Relaxed surfaces of Co3P (P4/nmm)

Miller indices refer to the conventional cell with roughly a = 3.6 Å, c = 27.3 Å. A slab's termination, or an adsorbate's site, needn't be the most stable one. Unless it was free, the lattice is the bulk crystal's, which may come from another functional.

A (001) slab (24 Co and 8 P atoms, net moment 15.5 μB), relaxed in PBEsol with the first 20 atoms held:
32
Lattice="3.5892 0 0 0 3.5892 0 0 0 39.7493" pbc="T T F"
P 2.692 2.692 12.086
Co 2.692 0.897 13.361
Co 0.897 2.692 13.361
P 0.897 0.897 14.638
Co 2.692 0.897 15.915
Co 0.897 2.692 15.915
P 2.692 2.692 17.192
Co 2.692 0.897 18.468
Co 0.897 2.692 18.468
P 0.897 0.897 19.744
Co 2.692 0.897 21.022
Co 0.897 2.692 21.022
P 2.692 2.692 22.288
Co 2.692 0.897 23.576
Co 0.897 2.692 23.576
P 0.897 0.897 24.82
Co 2.692 0.897 26.151
Co 0.897 2.692 26.151
Co 2.692 2.692 27.749
Co 0.897 0.897 27.816
P 2.692 2.692 7.073
Co 2.692 0.897 8.236
Co 0.897 2.692 8.236
P 0.897 0.897 9.537
Co 2.692 0.897 10.807
Co 0.897 2.692 10.807
Co 2.692 0.897 29.437
Co 0.897 2.692 29.437
Co 0.897 0.897 31.13
Co 2.692 2.692 31.12
Co 2.692 0.897 32.692
Co 0.897 2.692 32.692

A (100) slab (72 Co and 24 P atoms, net moment 42.1 μB), relaxed in PBEsol:
96
Lattice="3.5892 0 0 0 27.0606 0 0 0 22.993" pbc="T T F"
Co 2.692 0.021 7.023
Co 2.692 2.526 7.023
P 0.897 3.817 6.978
Co 2.692 5.088 7.024
Co 2.692 7.682 7.034
P 0.897 8.934 6.975
Co 2.692 19.401 7.011
P 0.897 20.695 6.968
Co 2.692 21.97 7.014
Co 2.692 24.52 7.019
P 0.897 25.794 6.979
Co 2.692 10.232 7.129
Co 2.692 16.757 7.088
Co 0.897 11.912 7.206
Co 2.692 13.516 7.198
Co 0.897 15.195 7.231
Co 0.897 0 8.785
P 2.692 1.274 8.811
Co 0.897 2.549 8.784
Co 0.897 5.087 8.784
P 2.692 6.358 8.783
Co 0.897 7.643 8.776
Co 0.897 10.194 8.839
Co 0.897 16.871 8.845
P 2.692 18.202 8.795
Co 0.897 19.431 8.783
Co 0.897 21.971 8.771
P 2.692 23.248 8.788
Co 0.897 24.523 8.781
Co 2.692 11.813 8.891
Co 0.897 13.519 8.898
Co 2.692 15.184 8.888
Co 2.692 0 10.596
Co 2.692 2.543 10.598
P 0.897 3.813 10.592
Co 2.692 5.085 10.589
Co 2.692 7.607 10.596
P 0.897 8.839 10.603
Co 2.692 10.164 10.615
Co 0.897 11.843 10.645
Co 2.692 13.524 10.646
Co 0.897 15.268 10.637
Co 2.692 16.892 10.607
Co 2.692 19.449 10.586
P 0.897 20.728 10.586
Co 2.692 21.987 10.587
Co 2.692 24.517 10.588
P 0.897 25.789 10.59
Co 0.897 13.536 12.347
Co 2.692 15.217 12.348
Co 0.897 0 12.397
P 2.692 1.272 12.403
Co 0.897 2.544 12.405
Co 0.897 5.074 12.406
P 2.692 6.333 12.407
Co 0.897 7.611 12.407
Co 0.897 10.168 12.386
Co 2.692 11.793 12.356
Co 0.897 16.897 12.378
P 2.692 18.222 12.39
Co 0.897 19.453 12.397
Co 0.897 21.976 12.405
P 2.692 23.248 12.401
Co 0.897 24.518 12.395
Co 2.692 10.19 14.148
Co 0.897 11.877 14.105
Co 2.692 13.542 14.095
Co 0.897 15.248 14.102
Co 2.692 0 14.208
Co 2.692 2.538 14.212
P 0.897 3.812 14.205
Co 2.692 5.09 14.222
Co 2.692 7.63 14.21
P 0.897 8.858 14.198
Co 2.692 16.867 14.154
Co 2.692 19.418 14.217
P 0.897 20.702 14.21
Co 2.692 21.973 14.209
Co 2.692 24.511 14.209
P 0.897 25.787 14.182
Co 2.692 11.866 15.762
Co 0.897 13.544 15.795
Co 2.692 15.149 15.787
Co 0.897 10.304 15.905
Co 0.897 16.828 15.864
P 2.692 1.266 16.014
Co 0.897 2.54 15.974
Co 0.897 5.09 15.979
P 2.692 6.366 16.025
Co 0.897 7.659 15.982
P 2.692 18.127 16.018
Co 0.897 19.379 15.959
Co 0.897 21.973 15.969
P 2.692 23.243 16.015
Co 0.897 24.535 15.97
Co 0.897 27.039 15.97

A (101) slab (72 Co and 24 P atoms, net moment 44.5 μB), relaxed in PBEsol:
96
Lattice="3.5892 0 0 0 27.2976 0 0 0 24.9298" pbc="T T F"
Co 0.897 18.992 7.129
P 2.692 20.187 7.206
Co 0.897 21.478 7.42
Co 2.692 9.823 7.696
Co 0.897 23.904 7.719
P 2.692 25.186 7.826
Co 0.897 11.256 8.046
Co 0.897 26.453 8.021
Co 2.692 12.885 8.239
Co 0.897 1.636 8.329
P 2.692 2.92 8.44
Co 0.897 14.437 8.46
Co 0.897 4.179 8.636
Co 2.692 16.085 8.608
P 0.897 17.392 8.603
Co 2.692 18.628 8.818
Co 0.897 6.718 8.959
P 2.692 7.955 9.034
Co 2.692 21.175 9.16
Co 0.897 9.27 9.31
P 0.897 22.441 9.358
Co 2.692 23.704 9.466
Co 2.692 10.98 9.689
Co 2.692 26.215 9.772
P 0.897 0.177 9.952
Co 0.897 12.64 9.951
Co 2.692 1.445 10.079
Co 2.692 14.308 10.17
Co 0.897 15.906 10.322
Co 2.692 3.957 10.387
P 0.897 5.209 10.551
Co 0.897 18.411 10.596
Co 2.692 6.484 10.694
P 2.692 19.683 10.775
Co 0.897 20.939 10.951
Co 2.692 8.993 11.056
Co 0.897 10.611 11.343
Co 0.897 23.472 11.272
P 2.692 24.735 11.415
Co 0.897 25.994 11.569
Co 2.692 12.375 11.651
Co 0.897 1.218 11.876
Co 0.897 14.051 11.898
P 2.692 2.483 12.027
Co 2.692 15.706 12.101
Co 0.897 3.742 12.191
P 0.897 17.011 12.273
Co 2.692 18.227 12.43
Co 0.897 6.239 12.5
P 2.692 7.455 12.657
Co 2.692 20.724 12.739
Co 0.897 8.76 12.829
P 0.897 21.984 12.902
Co 2.692 10.415 13.032
Co 2.692 23.248 13.054
Co 0.897 12.091 13.278
Co 2.692 25.77 13.361
P 0.897 27.029 13.515
Co 2.692 13.855 13.587
Co 2.692 0.994 13.658
Co 0.897 15.473 13.874
Co 2.692 3.527 13.979
P 0.897 4.783 14.155
Co 0.897 17.982 14.236
Co 2.692 6.055 14.334
P 2.692 19.257 14.379
Co 0.897 20.51 14.542
Co 2.692 8.56 14.607
Co 0.897 10.158 14.76
Co 0.897 23.021 14.851
Co 2.692 11.826 14.979
P 2.692 24.289 14.978
Co 0.897 13.486 15.241
Co 0.897 25.549 15.158
Co 0.897 0.763 15.464
P 2.692 2.025 15.572
Co 2.692 15.196 15.62
Co 0.897 3.291 15.77
P 0.897 16.511 15.896
Co 2.692 17.748 15.971
Co 0.897 5.838 16.112
P 2.692 7.074 16.327
Co 0.897 8.381 16.322
Co 2.692 20.287 16.293
Co 2.692 10.029 16.469
P 0.897 21.546 16.49
Co 2.692 22.83 16.601
Co 0.897 11.581 16.691
Co 2.692 13.21 16.884
Co 2.692 25.311 16.908
P 0.897 26.578 17.103
Co 2.692 0.562 17.211
Co 0.897 14.643 17.234
Co 2.692 2.988 17.51
P 0.897 4.279 17.724
Co 2.692 5.474 17.801

A (102) slab (72 Co and 24 P atoms, net moment 43.7 μB), relaxed in PBEsol:
96
Lattice="3.5892 0 0 0 27.9966 0 0 0 25.312" pbc="T T F"
Co 2.692 21.027 7.135
P 0.897 22.227 7.369
Co 2.692 9.011 7.617
Co 2.692 23.472 7.73
Co 0.897 10.391 8.146
Co 0.897 18.107 8.188
Co 2.692 25.859 8.318
Co 0.897 5.841 8.524
P 2.692 19.301 8.465
Co 2.692 11.98 8.56
P 0.897 27.121 8.582
P 2.692 7.001 8.723
Co 0.897 20.531 8.795
Co 2.692 0.356 8.931
Co 0.897 13.483 8.983
Co 0.897 8.275 9.161
Co 2.692 15.09 9.329
Co 0.897 22.987 9.43
P 0.897 16.375 9.503
Co 2.692 2.782 9.554
Co 2.692 9.898 9.747
P 0.897 4.038 9.801
P 2.692 24.213 9.765
Co 2.692 17.581 9.859
Co 0.897 25.453 10.028
Co 2.692 5.269 10.134
Co 0.897 11.506 10.222
Co 2.692 20.058 10.53
Co 0.897 27.908 10.64
Co 2.692 13.135 10.661
Co 2.692 7.737 10.845
P 0.897 21.295 10.853
P 2.692 1.14 10.979
Co 0.897 14.699 11.021
Co 2.692 22.526 11.169
Co 0.897 2.381 11.274
Co 0.897 9.309 11.345
Co 0.897 17.149 11.605
Co 2.692 25 11.792
Co 0.897 4.805 11.895
Co 2.692 11.022 11.869
P 2.692 18.388 11.949
P 0.897 26.238 12.085
P 2.692 5.992 12.21
Co 0.897 12.657 12.329
Co 0.897 19.612 12.282
Co 2.692 27.471 12.4
Co 0.897 7.268 12.563
Co 2.692 14.287 12.749
Co 0.897 22.08 12.912
Co 2.692 1.943 13.03
Co 2.692 8.898 12.983
P 0.897 15.562 13.102
P 2.692 23.313 13.227
P 0.897 3.167 13.363
Co 0.897 10.533 13.443
Co 2.692 16.75 13.417
Co 0.897 24.551 13.52
Co 2.692 4.405 13.707
Co 2.692 12.246 13.967
Co 2.692 19.174 14.038
Co 0.897 27.025 14.143
Co 2.692 6.856 14.291
P 0.897 20.415 14.333
P 2.692 0.26 14.459
Co 0.897 13.817 14.467
Co 0.897 8.42 14.651
Co 2.692 21.643 14.672
Co 0.897 1.497 14.782
Co 2.692 10.048 15.09
Co 0.897 16.285 15.178
Co 2.692 24.098 15.284
Co 0.897 3.974 15.453
P 2.692 17.516 15.511
P 0.897 25.338 15.547
Co 0.897 11.657 15.565
P 2.692 5.179 15.809
Co 0.897 18.773 15.758
Co 2.692 26.564 15.882
Co 0.897 6.465 15.983
Co 2.692 13.28 16.151
Co 2.692 8.072 16.33
Co 0.897 21.198 16.381
Co 2.692 1.023 16.517
P 0.897 14.553 16.589
P 2.692 22.43 16.73
P 0.897 2.254 16.847
Co 0.897 9.574 16.752
Co 2.692 15.714 16.788
Co 0.897 23.692 16.995
Co 2.692 3.447 17.124
Co 2.692 11.163 17.166
Co 0.897 26.079 17.582
Co 0.897 12.544 17.695
P 2.692 27.325 17.943
Co 0.897 0.527 18.177
